Relaxed point defects in ZrCr2Al20 (Fd-3m)

Each is one defect in a periodic cell, named by the atoms that it adds and removes. Nearby atoms may have rearranged, and its site needn't be the most stable one. Unless it was free, the lattice is the bulk crystal's, which may come from another functional.

One Zr vacancy (Al80Cr8Zr3, net moment 12 μB), relaxed in r2SCAN:
91
Lattice="0 -7.1205 7.1205 0 -7.1205 -7.1205 14.241 0 0" pbc="T T T"
Al 0.05 -7.075 -7.075
Cr 7.111 -7.114 -7.114
Al 4.61 -6.273 -6.273
Al 11.521 -7.967 -6.06
Al 8.901 -7.301 -5.34
Al 6.939 -5.34 -5.34
Al 10.863 -5.34 -5.34
Al 6.28 -7.967 -4.621
Al 9.841 -9.61 -4.404
Al 0.847 -8.174 -4.402
Al 13.191 -6.273 -4.407
Al 4.61 -4.407 -4.407
Al 12.458 -8.901 -3.738
Cr 0.002 -10.673 -3.552
Al 3.51 -7.075 -3.605
Cr 10.69 -7.114 -3.566
Al 0.05 -3.605 -3.605
Cr 7.111 -3.566 -3.566
Al 7.109 -10.669 -3.549
Al 8.901 -5.34 -3.38
Al 2.483 -9.844 -2.724
Al 8.183 -7.964 -2.716
Al 6.28 -6.06 -2.714
Al 11.521 -4.621 -2.714
Al 9.618 -2.716 -2.716
Al 9.841 -11.525 -2.49
Al 0.847 -6.279 -2.507
Al 2.713 -4.402 -2.507
Al 12.458 -10.858 -1.78
Al 0.165 -8.901 -1.78
Zr 5.2 -8.901 -1.78
Al 10.5 -8.901 -1.78
Al 12.458 -6.943 -1.78
Al 5.343 -3.738 -1.78
Al 3.396 -1.78 -1.78
Al 7.302 -1.78 -1.78
Zr 12.602 -1.78 -1.78
Al 0.847 -11.522 -1.054
Al 9.841 -6.277 -1.071
Al 7.96 -4.404 -1.071
Al 11.521 -13.18 -0.846
Al 6.28 -11.741 -0.846
Al 8.183 -9.837 -0.844
Al 2.483 -7.957 -0.836
Al 4.398 -6.046 -0.834
Al 13.403 -4.635 -0.834
Al 1.077 -2.724 -0.836
Al 9.618 -0.844 -0.844
Al 8.901 -12.461 -0.18
Al 1.78 -5.34 -0.174
Al 3.51 -10.726 0.045
Cr 10.69 -10.687 0.006
Cr 0.002 -7.129 -0.008
Al 7.109 -7.132 -0.011
Cr 3.558 -3.552 -0.008
Al 10.692 -3.549 -0.011
Al 12.458 -8.9 0.178
Al 5.343 -1.78 0.178
Al 13.191 -11.528 0.847
Al 0.847 -9.627 0.842
Al 9.841 -8.191 0.844
Al 11.745 -6.278 0.842
Al 6.056 -4.402 0.842
Al 7.96 -2.49 0.844
Al 2.713 -1.054 0.842
Al 6.28 -9.834 1.061
Al 4.398 -7.955 1.075
Al 13.403 -2.726 1.075
Al 8.901 -10.5 1.78
Al 1.78 -7.295 1.78
Al 3.735 -5.34 1.78
Zr 8.901 -5.34 1.78
Al 14.067 -5.34 1.78
Al 1.78 -3.386 1.78
Al 11.521 -9.834 2.5
Al 13.403 -7.955 2.485
Al 4.398 -2.726 2.485
Al 2.713 -9.627 2.719
Al 7.96 -8.191 2.716
Al 6.056 -6.278 2.718
Al 11.745 -4.402 2.718
Al 5.343 -8.9 3.383
Cr 3.558 -7.129 3.568
Al 10.692 -7.132 3.572
Al 1.78 -5.34 3.735
Al 1.077 -7.957 4.397
Al 13.403 -6.046 4.395
Al 4.398 -4.635 4.395
Al 7.96 -6.277 4.631
Al 5.343 -6.943 5.34
Al 2.713 -6.279 6.067

One Cr vacancy (Al80Cr7Zr4, net moment 10.2 μB), relaxed in r2SCAN:
91
Lattice="0 -7.1205 7.1205 0 -7.1205 -7.1205 14.241 0 0" pbc="T T T"
Al 4.625 -6.277 -6.277
Al 11.51 -7.957 -6.036
Al 8.838 -7.301 -5.396
Zr 1.839 -5.41 -5.41
Al 6.936 -5.39 -5.39
Al 10.834 -5.355 -5.355
Al 6.273 -7.965 -4.618
Al 9.846 -9.59 -4.392
Al 0.84 -8.191 -4.406
Al 13.17 -6.269 -4.396
Al 4.637 -4.398 -4.398
Al 12.463 -8.895 -3.731
Cr 10.671 -7.128 -3.571
Al 0 -3.56 -3.56
Cr 7.121 -3.56 -3.56
Al 3.548 -7.123 -3.541
Al 8.878 -5.359 -3.4
Al 2.486 -9.849 -2.729
Al 8.185 -7.955 -2.714
Al 6.273 -6.045 -2.722
Al 11.519 -4.634 -2.733
Al 9.604 -2.722 -2.722
Al 9.846 -11.513 -2.469
Al 0.849 -6.276 -2.499
Al 2.722 -4.387 -2.486
Zr 5.341 -8.996 -1.875
Al 12.463 -10.851 -1.774
Al 0.175 -8.897 -1.777
Al 10.503 -8.896 -1.776
Al 12.459 -6.941 -1.784
Al 5.363 -3.72 -1.761
Al 3.407 -1.766 -1.766
Al 7.305 -1.73 -1.73
Zr 12.402 -1.71 -1.71
Al 0.84 -11.527 -1.071
Al 9.831 -6.283 -1.071
Al 7.968 -4.399 -1.076
Al 1.071 -2.724 -0.852
Al 11.51 -13.157 -0.837
Al 6.273 -11.739 -0.844
Al 8.185 -9.835 -0.835
Al 2.51 -7.967 -0.847
Al 4.41 -6.05 -0.837
Al 13.392 -4.622 -0.845
Al 9.616 -0.843 -0.843
Al 8.838 -12.516 -0.18
Al 1.782 -5.337 -0.18
Al 3.548 -10.662 -0.002
Cr 10.671 -10.692 -0.007
Cr 0 -7.121 0
Al 7.121 -7.121 0
Al 10.693 -3.579 0.002
Cr 3.57 -3.549 0.007
Al 0 0 0
Al 12.459 -8.904 0.18
Al 5.403 -1.725 0.18
Al 0.849 -9.619 0.845
Al 9.831 -8.191 0.837
Al 11.731 -6.274 0.847
Al 6.056 -4.406 0.835
Al 7.968 -2.502 0.844
Al 2.731 -1.084 0.837
Al 13.17 -11.517 0.852
Al 6.273 -9.842 1.076
Al 4.41 -7.958 1.071
Al 13.401 -2.714 1.071
Al 8.878 -10.521 1.761
Al 1.782 -7.3 1.784
Al 3.738 -5.345 1.776
Al 14.066 -5.344 1.777
Al 1.778 -3.39 1.774
Zr 8.9 -5.245 1.875
Al 11.519 -9.854 2.486
Al 13.392 -7.965 2.499
Al 4.395 -2.728 2.469
Al 2.722 -9.607 2.733
Al 7.968 -8.196 2.722
Al 6.056 -6.286 2.714
Al 11.755 -4.392 2.729
Al 5.363 -8.882 3.4
Al 10.693 -7.118 3.541
Cr 3.57 -7.113 3.571
Cr 0 -3.56 3.56
Al 7.121 -3.56 3.56
Al 1.778 -5.346 3.731
Al 1.071 -7.972 4.396
Al 13.401 -6.05 4.406
Al 4.395 -4.651 4.392
Al 7.968 -6.276 4.618
Al 5.403 -6.94 5.396
Al 2.731 -6.284 6.036

One Al vacancy (Al79Cr8Zr4, net moment 13 μB), relaxed in r2SCAN:
91
Lattice="0 -7.1205 7.1205 0 -7.1205 -7.1205 14.241 0 0" pbc="T T T"
Al 11.556 -7.933 -6.032
Al 8.909 -7.297 -5.338
Al 10.891 -5.348 -5.33
Al 6.276 -7.961 -4.644
Al 9.855 -9.605 -4.398
Al 0.906 -8.089 -4.331
Al 13.274 -6.209 -4.306
Al 12.505 -8.853 -3.728
Cr 0.014 -10.654 -3.551
Al 3.553 -7.092 -3.605
Cr 10.688 -7.114 -3.547
Al 8.906 -5.34 -3.386
Al 2.497 -9.786 -2.729
Al 8.192 -7.958 -2.72
Al 6.275 -6.043 -2.731
Al 11.548 -4.641 -2.708
Al 9.614 -2.723 -2.713
Al 2.618 -4.492 -2.569
Al 9.844 -11.516 -2.489
Al 12.473 -10.838 -1.776
Zr 5.341 -8.852 -1.815
Al 10.517 -8.896 -1.779
Al 0.178 -8.824 -1.772
Al 12.509 -6.942 -1.756
Al 5.307 -3.738 -1.814
Al 7.294 -1.786 -1.782
Zr 12.449 -1.825 -1.73
Al 0.864 -11.473 -1.093
Al 9.855 -6.276 -1.068
Al 7.95 -4.405 -1.074
Al 11.516 -13.17 -0.851
Al 2.446 -7.902 -0.868
Al 4.352 -6.036 -0.885
Al 1.065 -2.767 -0.891
Al 6.282 -11.744 -0.848
Al 8.189 -9.839 -0.849
Al 13.426 -4.671 -0.837
Al 9.619 -0.857 -0.828
Al 1.72 -5.382 -0.25
Al 8.907 -12.465 -0.176
Cr 10.683 -10.686 0.001
Al 3.578 -10.633 -0.037
Al 7.115 -7.114 -0.012
Cr 3.541 -3.564 -0.024
Al 10.683 -3.577 0.025
Cr 7.121 -0.004 -0.003
Cr 14.193 -7.153 0.114
Al 12.449 -8.912 0.201
Al 5.33 -1.784 0.157
Al 4.63 -13.399 0.826
Al 13.187 -11.548 0.826
Al 0.833 -9.592 0.849
Al 9.83 -8.198 0.837
Al 6.038 -4.404 0.817
Al 7.958 -2.5 0.844
Al 2.697 -1.065 0.8
Al 11.744 -6.286 0.878
Al 4.389 -7.946 1.044
Al 6.276 -9.833 1.053
Al 13.425 -2.699 1.079
Zr 1.801 -12.419 1.672
Al 3.717 -5.334 1.75
Al 6.946 -12.458 1.771
Al 8.905 -10.511 1.779
Al 1.775 -7.284 1.796
Zr 8.902 -5.381 1.788
Al 14.065 -5.327 1.806
Al 1.767 -3.357 1.761
Al 11.52 -9.856 2.505
Al 13.387 -7.96 2.525
Al 4.391 -2.714 2.465
Al 4.622 -11.508 2.693
Al 2.725 -9.601 2.716
Al 7.965 -8.195 2.721
Al 6.052 -6.267 2.707
Al 11.757 -4.38 2.735
Al 5.345 -8.885 3.367
Al 0.012 -10.674 3.543
Cr 3.568 -7.103 3.549
Al 7.128 -3.552 3.548
Cr 7.118 -10.678 3.55
Al 10.698 -7.125 3.576
Al 1.794 -5.311 3.73
Al 1.067 -7.947 4.413
Al 13.41 -6.035 4.416
Al 4.411 -4.609 4.383
Al 7.967 -6.283 4.629
Al 3.375 -8.916 5.311
Al 5.343 -6.937 5.328
Al 2.728 -6.269 6.021
Al 0.01 -7.11 7.089
